Relaxed structures from a DFT study of a Si dangling bond (backed by two N and one O) near the interface of Si2N2O on Si(001)

They can include metastable forms and reference structures, such as a clean host or a free molecule. Learned potentials proposed many of the starting structures, and made any amorphous part.

A reaction's end (H10N51O25Si161, net moment 1 μB), relaxed in HSE06:
247
Lattice="11.5491 0 0 0 11.5491 0 -0.0578 0.2343 28.0609" pbc="T T T"
O 7.349 7.47 0.077
N 11.26 0.29 0.186
N 3.481 3.353 0.41
H 3.317 9.89 0.545
Si 9.495 3.934 0.725
Si 6.503 11.482 0.701
Si 5.876 7.623 0.819
Si 1.33 0.396 0.872
Si 1.37 7.769 0.883
Si 9.651 0.124 0.996
Si 5.079 3.706 0.972
Si 10.494 7.816 1.014
Si 2.039 4.043 1.148
Si 2.255 9.841 1.631
Si 5.791 1.807 2.135
Si 9.631 5.88 2.097
Si 5.947 9.625 2.103
Si 5.579 5.728 2.193
Si 9.765 9.69 2.248
Si 9.491 2.084 2.26
Si 1.649 2.108 2.422
Si 1.915 6.001 2.369
Si 7.64 5.824 3.45
Si 3.893 9.755 3.397
Si 3.782 1.918 3.495
Si 7.602 1.999 3.611
Si 11.474 5.784 3.61
Si 7.784 9.613 3.562
Si 11.333 2.049 3.745
Si 3.818 5.938 3.694
Si 0.008 9.748 3.706
Si 3.809 0.046 4.891
Si 3.821 3.886 4.867
Si 7.658 3.95 4.905
Si 7.678 7.708 4.917
Si 11.52 7.751 4.949
Si 3.844 7.899 4.926
Si 7.688 11.577 4.907
Si 11.497 0.099 5.039
Si 11.467 3.951 5.054
Si 1.917 0.073 6.309
Si 5.745 0.059 6.253
Si 1.921 3.895 6.272
Si 5.729 3.943 6.251
Si 9.532 3.941 6.341
Si 9.584 7.744 6.319
Si 1.914 7.784 6.29
Si 5.757 7.807 6.298
Si 9.554 11.599 6.349
Si 5.754 2.01 7.604
Si 1.931 5.822 7.619
Si 5.725 5.845 7.637
Si 1.917 2 7.656
Si 9.57 2.002 7.672
Si 9.575 5.834 7.704
Si 1.891 9.7 7.665
Si 5.755 9.725 7.663
Si 9.571 9.676 7.692
Si 3.844 2.022 8.992
Si 7.645 2.006 9.014
Si 11.524 2 8.996
Si 0.005 5.795 8.987
Si 3.817 5.816 9.017
Si 7.636 5.829 9.031
Si 3.825 9.715 9.022
Si 11.524 9.689 9.027
Si 7.65 9.72 9.056
Si 0.005 7.717 10.323
Si 3.823 7.753 10.331
Si -0.019 0.093 10.364
Si 3.836 0.126 10.364
Si 7.656 0.117 10.405
Si -0.008 3.894 10.4
Si 3.816 3.901 10.416
Si 7.653 3.898 10.413
Si 7.64 7.761 10.357
Si 9.612 7.72 11.63
Si 9.611 0.102 11.721
Si 1.914 0.161 11.72
Si 5.719 7.723 11.706
Si 1.919 7.752 11.694
Si 5.726 0.127 11.77
Si 1.895 3.891 11.813
Si 5.731 3.876 11.791
Si 9.607 3.885 11.757
Si 9.628 9.648 12.935
Si 1.912 9.737 12.947
Si 9.574 5.851 13.05
Si 5.7 9.674 12.981
Si 5.748 5.811 13.108
Si 1.928 5.862 13.113
Si 9.657 1.975 13.171
Si 1.895 1.99 13.259
Si 5.723 2.005 13.252
Si 7.675 9.542 14.195
Si 3.781 9.687 14.332
Si 0.003 9.815 14.264
Si 11.493 5.975 14.377
Si 7.737 1.937 14.521
Si 3.86 5.785 14.506
Si 7.678 5.775 14.458
Si 3.797 1.977 14.705
Si 11.517 2.028 14.679
Si -0.025 7.983 15.645
Si 7.673 11.364 15.586
Si 7.6 7.749 15.717
Si 3.785 7.79 15.708
Si 0.006 4.173 15.837
Si 7.826 3.891 15.89
Si 3.812 11.429 15.899
Si 11.443 11.481 15.924
Si 3.828 3.988 16.088
Si 9.555 8.22 16.892
Si 5.865 10.681 16.89
Si 1.852 7.84 17.049
Si 5.659 8.162 17.053
Si 5.926 3.653 17.241
Si 1.837 11.089 17.229
Si 9.38 11.114 17.161
Si 9.738 4.421 17.299
Si 1.808 4.617 17.311
N 1.908 9.423 17.931
O 9.32 0.987 18.017
N 1.684 6.279 17.997
N 9.114 9.583 18.035
N 6.138 2.183 18.267
H 10.046 3.352 18.267
Si 9.771 6.582 18.441
O 5.339 7.232 18.408
O 1.508 3.477 18.471
N 1.957 0.644 18.572
N 6.344 4.671 18.636
Si 6.207 0.487 18.72
N 8.27 7.156 19.08
Si 1.742 2.183 19.412
Si 5.516 5.952 19.414
Si 8.894 1.424 19.509
Si 6.688 3.244 19.523
Si 8.314 8.849 19.463
Si 3.358 0.329 19.644
Si 1.115 6.534 19.648
N 11.028 7.044 19.61
Si 1.687 9.426 19.633
N 4.907 11.217 19.583
N 7.53 0.459 19.883
N 3.394 2.029 19.935
H 7.915 6.676 19.901
O 6.83 9.378 19.918
N 8.291 2.987 19.989
N 4.116 5.109 19.97
O 0.121 9.644 20.008
N 2.125 7.878 20.284
O 10.153 1.093 20.465
N 2.613 10.572 20.518
Si 4.131 3.393 20.638
Si 10.863 8.402 20.685
Si 5.531 10.011 20.736
O 5.724 3.108 20.84
N 1.331 5.297 20.759
O 6.268 6.457 20.822
N 0.813 2.462 20.91
N 9.249 8.804 20.921
Si 2.993 5.447 21.206
N 4.743 8.586 21.415
Si 7.51 0.321 21.601
Si 10.911 1.93 21.642
Si 8.505 3.217 21.704
Si 3.09 8.111 21.738
O 10.114 3.373 21.845
Si 1.324 3.877 21.758
N 3.045 3.854 21.834
N 6.042 11.12 21.99
H 7.792 4.412 22.137
Si 5.911 7.442 22.091
O -0.027 8.172 22.152
Si 2.439 10.79 22.171
N 8.702 10.953 22.366
N 8.053 1.742 22.505
N 3.077 6.569 22.468
Si 8.693 9.279 22.471
O 1.126 11.586 22.552
N 7.183 8.452 22.725
O 3.647 11.633 22.759
N 2.534 9.253 22.881
Si 5.158 0.291 23.238
N 10.786 1.265 23.255
Si 9.151 0.689 23.43
N 5.198 1.999 23.395
H 6.079 2.49 23.383
N 0.815 4.236 23.434
N 5.377 6.409 23.467
H 6.806 8.782 23.612
Si 11.086 8.04 23.702
O 7.935 6.038 23.843
N 10.524 6.466 23.885
N 9.747 9.117 23.912
Si 0.92 0.894 23.981
N 2.26 2.06 23.985
Si 3.773 5.949 23.951
Si 3.906 2.588 24.297
N 3.516 4.29 24.374
Si 11.31 5.077 24.416
Si 2.213 9.27 24.521
Si 1.916 3.62 24.616
Si 6.529 6.019 24.616
Si 9.204 5.935 24.791
N 0.878 8.2 24.788
N 1.605 10.864 24.949
N 5.408 11.364 24.856
N 8.499 11.566 24.936
N 9.851 4.347 24.999
H 5.265 10.416 25.173
O 6.52 4.548 25.294
Si 9.271 10.072 25.275
N 3.173 6.76 25.366
O 0.421 1.24 25.55
H 0.778 10.597 25.491
O 3.444 9.258 25.637
H 2.232 11.288 25.63
O 6.493 7.235 25.708
Si 1.483 6.974 25.848
N 0.563 5.591 25.893
N 4.124 2.102 25.991
Si 5.399 1 26.099
O 10.556 10.631 26.15
N 6.825 1.992 26.181
O 8.933 6.689 26.206
O 8.235 9.221 26.201
N 1.714 3.393 26.32
Si 8.18 0.977 26.393
N 9.643 1.803 26.405
Si 9.702 3.487 26.453
Si 10.909 0.673 26.568
Si 6.849 3.665 26.637
Si 7.756 7.737 26.596
Si 3.531 7.923 26.603
Si 2.94 2.516 27.147
Si 0.774 4.467 27.241
N 8.34 3.977 27.39
N 1.973 7.671 27.351
O 5.418 11.675 27.482
O 5.748 4.234 27.628
O 2.315 1.106 27.738
N 10.774 3.978 27.687
O 4.717 7.978 27.662
H 10.03 8.177 27.662
N 8.092 0.268 28.028
